Relaxed structures from a DFT study of these cases:
- the reaction Ru(PhEt)(Et-chd) → Ru(PhEt)* + Et-chd (Ru(PhEt)(Et-chd) = (1-ethyl-1,4-cyclohexadiene)(ethylbenzene)ruthenium) on amorphous Al2O3 with 7.2 OH per nm²
- the reaction O-H* + Ru(PhEt)(Et-chd) → O-Ru(PhEt)(Et-chd·H)* (Ru(PhEt)(Et-chd) = (1-ethyl-1,4-cyclohexadiene)(ethylbenzene)ruthenium) on amorphous Al2O3 with 7.2 OH per nm²
- (1-ethyl-1,4-cyclohexadiene)(ethylbenzene)ruthenium adsorbed on amorphous Al2O3 with 7.2 OH per nm²

They can include metastable forms and reference structures, such as a clean host or a free molecule. Learned potentials proposed many of the starting structures, and made any amorphous part.

A slab (Al36H14O61), relaxed in r2SCAN+rVV10 with the first 52 atoms held:
111
Lattice="10.3634 0 0 -0.0736 10.699 0 0 0 35" pbc="T T F"
H 0.559 4.656 6
H 9.607 0.713 6.198
H 5.632 10.403 6.731
O 0.467 5.129 6.828
O 9.748 10.666 6.761
H 9.216 6.821 7.071
O 5.081 10.394 7.52
H 5.85 3.325 7.611
H 1.074 0.032 7.696
O 8.667 6.339 7.703
O 9.895 2.857 7.856
O 7.309 9.059 7.923
O 7.394 1.112 8.008
O 5.21 2.731 8.013
O 2.407 3.369 8.13
Al 9.449 4.684 8.081
Al 1.776 5.05 8.104
O 2.843 6.349 8.106
Al 8.641 10.293 8.097
O 1.708 0.529 8.281
Al 1.059 2.227 8.485
Al 5.694 1.061 8.626
O 7.882 4.029 8.639
O 9.609 8.793 8.656
Al 8.473 2.212 8.85
Al 5.698 9.097 8.78
Al 8.071 7.672 8.858
O 3.776 9.044 9.201
Al 3.864 3.176 9.336
O 0.419 4.942 9.326
O 9.387 0.712 9.424
Al 3.141 7.388 9.432
O 4.031 1.361 9.509
O 6.329 7.542 9.528
Al 2.936 10.63 9.5
O 5.972 10.427 9.972
Al 6.879 4.149 10.114
O 0.801 2.328 10.245
O 5.134 4.168 10.174
Al 10.305 8.272 10.16
O 1.593 7.613 10.329
O 9.011 7.104 10.36
O 7.605 2.534 10.503
O 2.728 4.054 10.619
Al 0.226 0.58 10.739
O 4.096 6.629 10.674
Al 0.954 4.024 10.782
O 1.936 10.629 10.955
O 7.274 5.504 11.122
Al 5.875 6.843 11.183
O 9.971 9.604 11.252
Al 4.009 4.947 11.604
Al 5.891 10.12 11.641
Al 8.892 5.934 11.701
O 10.054 4.547 11.951
Al 8.017 1.819 12.086
Al 1.985 7.266 12.085
O 9.745 1.327 12.214
O 6.376 8.448 12.192
O 4.391 10.533 12.496
O 6.892 0.553 12.574
O 2.477 5.649 12.57
O 5.234 5.971 12.622
O 0.261 7.424 12.663
Al 2.555 10.393 12.687
O 4.517 3.565 12.763
Al 10.094 9.125 12.899
O 2.732 8.532 13.064
O 7.632 3.125 13.175
O 2.315 1.424 13.324
O 8.61 5.93 13.511
O 0.882 10.225 13.53
Al 0.409 1.208 13.709
Al 3.496 2.59 13.83
Al 6.014 3.338 13.775
Al 9.676 4.362 13.81
Al 7.062 8.504 13.874
Al 5.345 0.236 14.038
O 8.814 8.636 13.976
O 0.307 2.918 14.333
Al 2.267 5.353 14.317
Al 5.126 6.142 14.327
O 5.078 1.914 14.499
O 0.548 5.515 14.527
Al 9.958 7.037 14.464
H 1.245 3.254 14.667
O 2.629 3.737 14.794
O 6.487 7.145 14.808
O 6.619 9.995 14.78
O 9.436 0.914 14.949
O 6.045 4.714 14.917
O 3.489 6.571 14.88
Al 2.843 8.336 14.936
O 3.887 9.991 14.901
Al 7.642 5.623 15.094
O 0.976 8.049 15.177
O 8.653 4.13 15.338
Al 8.059 10.642 15.636
Al 9.188 2.519 15.869
O 8.852 6.736 15.938
H 3.895 10.062 15.872
H 0.792 8.421 16.049
H 8.571 7.581 16.344
O 7.624 1.545 16.357
O 3.02 8.629 16.687
O 8.53 9.403 16.765
H 6.883 1.815 16.897
O 10.167 2.659 17.266
H 2.943 7.895 17.295
H 0.226 1.914 17.687
H 8.602 9.596 17.7

A slab (Al36C8H24O61Ru), relaxed in r2SCAN+rVV10 with the first 52 atoms held:
130
Lattice="10.3634 0 0 -0.0736 10.699 0 0 0 35" pbc="T T F"
H 0.559 4.656 6
H 9.607 0.713 6.199
H 5.632 10.403 6.731
O 0.467 5.129 6.829
O 9.748 10.666 6.761
H 9.216 6.821 7.071
O 5.081 10.394 7.52
H 5.85 3.325 7.611
H 1.074 0.032 7.696
O 8.667 6.339 7.703
O 9.895 2.857 7.856
O 7.309 9.059 7.923
O 7.394 1.112 8.008
O 5.21 2.731 8.013
O 2.407 3.369 8.13
Al 9.449 4.684 8.081
Al 1.776 5.05 8.104
O 2.843 6.349 8.106
Al 8.641 10.293 8.097
O 1.708 0.529 8.281
Al 1.059 2.227 8.485
Al 5.694 1.061 8.626
O 7.882 4.029 8.639
O 9.609 8.793 8.656
Al 8.473 2.212 8.85
Al 5.698 9.097 8.78
Al 8.071 7.672 8.858
O 3.776 9.044 9.201
Al 3.864 3.176 9.336
O 0.419 4.942 9.326
O 9.387 0.712 9.424
Al 3.141 7.388 9.432
O 4.031 1.361 9.509
O 6.329 7.542 9.528
Al 2.936 10.63 9.5
O 5.972 10.427 9.972
Al 6.879 4.149 10.114
O 0.801 2.328 10.245
O 5.134 4.168 10.174
Al 10.305 8.272 10.16
O 1.593 7.613 10.329
O 9.011 7.104 10.36
O 7.605 2.534 10.503
O 2.728 4.054 10.619
Al 0.226 0.58 10.739
O 4.096 6.629 10.674
Al 0.954 4.024 10.781
O 1.936 10.629 10.955
O 7.274 5.504 11.122
Al 5.875 6.843 11.183
O 9.971 9.604 11.252
Al 4.009 4.947 11.604
Al 5.934 10.111 11.631
Al 8.881 5.946 11.69
O 10.047 4.574 11.941
Al 8.026 1.822 12.086
Al 1.99 7.268 12.089
O 9.749 1.328 12.2
O 6.4 8.44 12.193
O 4.43 10.526 12.447
O 6.937 0.53 12.577
O 2.462 5.641 12.585
O 5.246 5.968 12.619
O 0.274 7.453 12.693
Al 2.599 10.411 12.729
O 4.424 3.617 12.854
Al 10.099 9.155 12.903
O 2.768 8.514 13.062
O 2.288 1.499 13.218
O 7.612 3.145 13.155
O 8.604 5.965 13.503
O 0.91 10.231 13.533
Al 0.445 1.213 13.672
Al 5.988 3.38 13.744
Al 9.655 4.415 13.776
Al 3.457 2.563 13.949
Al 7.062 8.531 13.879
Al 5.323 0.256 14.001
O 8.815 8.678 13.993
O 0.249 2.94 14.256
Al 2.26 5.369 14.335
Al 5.119 6.161 14.322
O 5.127 1.931 14.454
O 0.538 5.532 14.536
Al 9.972 7.073 14.476
H 1.153 3.265 14.633
O 3.604 10.223 14.736
O 6.483 7.166 14.804
O 6.564 10.015 14.803
O 9.404 0.918 14.864
O 2.556 3.74 14.912
O 6.047 4.737 14.916
O 3.485 6.569 14.883
Al 2.847 8.39 14.931
Al 7.636 5.653 15.084
O 0.993 8.072 15.218
O 8.647 4.151 15.325
H 3.314 0.076 15.469
Al 8.056 10.661 15.622
Al 9.243 2.526 15.734
O 8.85 6.756 15.94
H 0.793 8.468 16.076
H 8.567 7.606 16.338
O 7.783 1.573 16.477
O 3.195 8.622 16.642
H 4.97 1.074 16.695
O 8.537 9.416 16.742
Ru 2.456 2.469 16.815
H 6.994 1.892 16.924
O 0.22 2.635 16.875
H 5.083 3.593 16.875
H 3.176 7.826 17.175
C 4.297 1.619 17.343
C 4.379 3.045 17.498
H 8.581 9.622 17.677
H 0.068 2.749 17.814
H 3.014 10.584 17.917
C 3.252 0.95 18.036
C 3.831 3.697 18.672
C 2.399 1.777 18.828
H 4.167 4.689 18.963
H 1.52 1.307 19.265
H 0.528 4.595 19.272
C 2.826 3.068 19.351
H 0.071 3.037 19.989
C 0.615 3.97 20.164
C 2.086 3.7 20.492
H 2.577 4.64 20.759
H 0.113 4.479 20.989
H 2.141 3.051 21.373

A slab (Al36C8H24O61Ru), relaxed in r2SCAN+rVV10 with the first 52 atoms held:
130
Lattice="10.3634 0 0 -0.0736 10.699 0 0 0 35" pbc="T T F"
H 0.559 4.656 6
H 9.607 0.713 6.198
H 5.632 10.403 6.731
O 0.467 5.129 6.828
O 9.748 10.666 6.761
H 9.216 6.821 7.071
O 5.081 10.394 7.52
H 5.85 3.325 7.611
H 1.074 0.032 7.696
O 8.667 6.339 7.703
O 9.895 2.857 7.856
O 7.309 9.059 7.923
O 7.394 1.112 8.008
O 5.21 2.731 8.013
O 2.407 3.369 8.13
Al 9.449 4.684 8.081
Al 1.776 5.05 8.104
O 2.843 6.349 8.106
Al 8.641 10.293 8.097
O 1.708 0.529 8.281
Al 1.059 2.227 8.485
Al 5.694 1.061 8.626
O 7.882 4.029 8.639
O 9.609 8.793 8.656
Al 8.473 2.212 8.85
Al 5.698 9.097 8.78
Al 8.071 7.672 8.858
O 3.776 9.044 9.201
Al 3.864 3.176 9.336
O 0.419 4.942 9.326
O 9.387 0.712 9.424
Al 3.141 7.388 9.432
O 4.031 1.361 9.509
O 6.329 7.542 9.528
Al 2.936 10.63 9.5
O 5.972 10.427 9.972
Al 6.879 4.149 10.114
O 0.801 2.328 10.245
O 5.134 4.168 10.174
Al 10.305 8.272 10.16
O 1.593 7.613 10.329
O 9.011 7.104 10.36
O 7.605 2.534 10.503
O 2.728 4.054 10.619
Al 0.226 0.58 10.739
O 4.096 6.629 10.674
Al 0.954 4.024 10.781
O 1.936 10.629 10.955
O 7.274 5.504 11.122
Al 5.875 6.843 11.183
O 9.971 9.604 11.252
Al 4.009 4.947 11.604
Al 5.934 10.111 11.632
Al 8.881 5.946 11.69
O 10.047 4.573 11.941
Al 8.026 1.821 12.086
Al 1.989 7.268 12.089
O 9.75 1.329 12.2
O 6.398 8.44 12.193
O 4.429 10.526 12.447
O 6.938 0.529 12.576
O 2.461 5.641 12.584
O 5.245 5.968 12.619
O 0.272 7.454 12.694
Al 2.599 10.411 12.731
O 4.423 3.618 12.854
Al 10.097 9.156 12.903
O 2.767 8.513 13.063
O 2.286 1.501 13.217
O 7.61 3.145 13.154
O 8.604 5.965 13.503
O 0.909 10.23 13.534
Al 0.445 1.213 13.673
Al 5.987 3.379 13.744
Al 9.655 4.415 13.776
Al 3.456 2.563 13.948
Al 7.059 8.53 13.879
Al 5.319 0.256 14.002
O 8.813 8.681 13.995
O 0.248 2.94 14.258
Al 2.26 5.369 14.334
Al 5.118 6.16 14.322
O 5.125 1.931 14.454
O 0.537 5.532 14.535
Al 9.972 7.073 14.476
H 1.152 3.265 14.632
O 3.598 10.225 14.734
O 6.482 7.165 14.804
O 6.559 10.014 14.802
O 9.4 0.916 14.859
O 2.555 3.74 14.912
O 6.046 4.736 14.916
O 3.484 6.568 14.882
Al 2.846 8.389 14.931
Al 7.636 5.652 15.084
O 0.992 8.073 15.221
O 8.646 4.149 15.323
H 3.306 0.08 15.466
Al 8.055 10.657 15.618
Al 9.239 2.523 15.732
O 8.849 6.755 15.939
H 0.79 8.47 16.077
H 8.566 7.605 16.337
O 7.784 1.568 16.479
O 3.202 8.621 16.641
H 4.966 1.073 16.695
O 8.537 9.414 16.741
Ru 2.451 2.469 16.81
H 6.991 1.888 16.919
O 0.217 2.632 16.874
H 5.071 3.595 16.88
H 3.182 7.825 17.174
C 4.29 1.617 17.341
C 4.369 3.043 17.502
H 8.545 9.611 17.677
H 0.071 2.628 17.82
H 3.002 10.582 17.908
C 3.242 0.947 18.029
C 3.827 3.69 18.682
C 2.39 1.775 18.823
H 4.171 4.677 18.98
H 1.512 1.303 19.26
H 0.511 4.56 19.312
C 2.822 3.059 19.36
H 0.072 3.007 20.048
C 0.616 3.942 20.208
C 2.094 3.68 20.513
H 2.582 4.622 20.775
H 0.127 4.456 21.037
H 2.166 3.028 21.392

A slab (Al36C16H36O61Ru), relaxed in r2SCAN+rVV10 with the first 52 atoms held:
150
Lattice="10.3634 0 0 -0.0736 10.699 0 0 0 35" pbc="T T F"
H 0.559 4.656 6
H 9.607 0.713 6.199
H 5.632 10.403 6.731
O 0.467 5.129 6.829
O 9.748 10.666 6.761
H 9.216 6.821 7.071
O 5.081 10.394 7.52
H 5.85 3.325 7.611
H 1.074 0.032 7.696
O 8.667 6.339 7.703
O 9.895 2.857 7.856
O 7.309 9.059 7.923
O 7.394 1.112 8.008
O 5.21 2.731 8.013
O 2.407 3.369 8.13
Al 9.449 4.684 8.081
Al 1.776 5.05 8.104
O 2.843 6.349 8.106
Al 8.641 10.293 8.097
O 1.708 0.529 8.281
Al 1.059 2.227 8.485
Al 5.694 1.061 8.626
O 7.882 4.029 8.639
O 9.609 8.793 8.656
Al 8.473 2.212 8.85
Al 5.698 9.097 8.78
Al 8.071 7.672 8.858
O 3.776 9.044 9.201
Al 3.864 3.176 9.336
O 0.419 4.942 9.326
O 9.387 0.712 9.424
Al 3.141 7.388 9.432
O 4.031 1.361 9.509
O 6.329 7.542 9.528
Al 2.936 10.63 9.5
O 5.972 10.427 9.972
Al 6.879 4.149 10.114
O 0.801 2.328 10.245
O 5.134 4.168 10.174
Al 10.305 8.272 10.16
O 1.593 7.613 10.329
O 9.011 7.104 10.36
O 7.605 2.534 10.503
O 2.728 4.054 10.619
Al 0.226 0.58 10.739
O 4.096 6.629 10.674
Al 0.954 4.024 10.781
O 1.936 10.629 10.955
O 7.274 5.504 11.122
Al 5.875 6.843 11.183
O 9.971 9.604 11.252
Al 4.009 4.947 11.604
Al 5.876 10.125 11.644
Al 8.894 5.923 11.704
O 10.068 4.549 11.958
Al 8.009 1.815 12.092
Al 1.993 7.279 12.08
O 9.73 1.311 12.208
O 6.362 8.454 12.193
O 4.379 10.545 12.513
O 6.874 0.556 12.581
O 2.474 5.651 12.561
O 5.236 5.969 12.616
O 0.283 7.438 12.672
Al 2.543 10.396 12.687
O 4.501 3.596 12.799
Al 10.097 9.142 12.901
O 2.751 8.531 13.071
O 7.619 3.115 13.187
O 2.298 1.44 13.302
O 8.624 5.92 13.511
O 0.891 10.238 13.526
Al 0.376 1.224 13.725
Al 3.511 2.546 13.783
Al 6.019 3.339 13.806
Al 9.698 4.343 13.837
Al 7.069 8.514 13.872
O 8.817 8.622 13.949
Al 5.355 0.225 14.054
Al 2.252 5.397 14.293
Al 5.143 6.145 14.318
O 0.203 2.881 14.381
Al 9.96 7.051 14.45
O 5.062 1.911 14.494
O 0.554 5.521 14.548
O 2.599 3.722 14.786
O 6.491 7.151 14.796
O 6.625 9.992 14.793
H 1.662 3.344 14.892
O 6.041 4.721 14.928
O 3.5 6.539 14.868
Al 2.863 8.328 14.94
O 3.894 9.983 14.935
O 9.437 0.827 14.968
Al 7.65 5.639 15.1
O 1 8.05 15.18
O 8.645 4.157 15.378
Al 8.04 10.639 15.7
Al 9.239 2.513 15.777
O 8.852 6.784 15.908
H 3.945 10.034 15.907
H 0.857 8.287 16.106
O 7.631 1.583 16.323
H 8.576 7.621 16.343
H 3.3 1.677 16.367
O 3.078 8.515 16.694
O 8.433 9.373 16.82
H 7.008 1.847 17.003
H 0.446 1.695 17.269
O 10.203 2.46 17.258
H 3.083 7.751 17.271
H 1.943 10.437 17.258
C 2.849 1.734 17.352
H 9.071 5.251 17.55
H 8.738 9.563 17.709
C 2.096 0.653 17.834
H 3.676 3.67 17.756
H 0.593 6.774 18.001
C 3.045 2.868 18.127
H 7.693 3.389 18.252
C 9.555 5.228 18.516
Ru 0.627 3.691 18.854
C 0.143 6.341 18.901
H 0.615 9.47 18.858
H 9.14 0.495 18.971
C 1.507 0.718 19.096
C 7.803 3.584 19.325
H 6.462 5.292 19.32
C 2.541 2.931 19.455
C 9.066 4.373 19.533
H 10.039 7.168 19.468
C 0.58 10.282 19.592
H 5.653 3.753 19.663
C 1.167 5.548 19.685
H 2.212 5.853 19.686
H 7.876 2.613 19.826
C 6.565 4.331 19.831
C 9.568 0.003 19.851
C 1.68 1.871 19.886
H 8.873 9.845 20.127
H 3.004 3.594 20.178
H 1.002 9.874 20.517
H 9.512 0.732 20.66
C 0.669 4.701 20.708
H 1.364 1.841 20.924
H 6.64 4.533 20.901
C 9.541 4.663 20.941
H 9.117 5.585 21.382
H 1.334 4.346 21.491
H 9.279 3.835 21.607
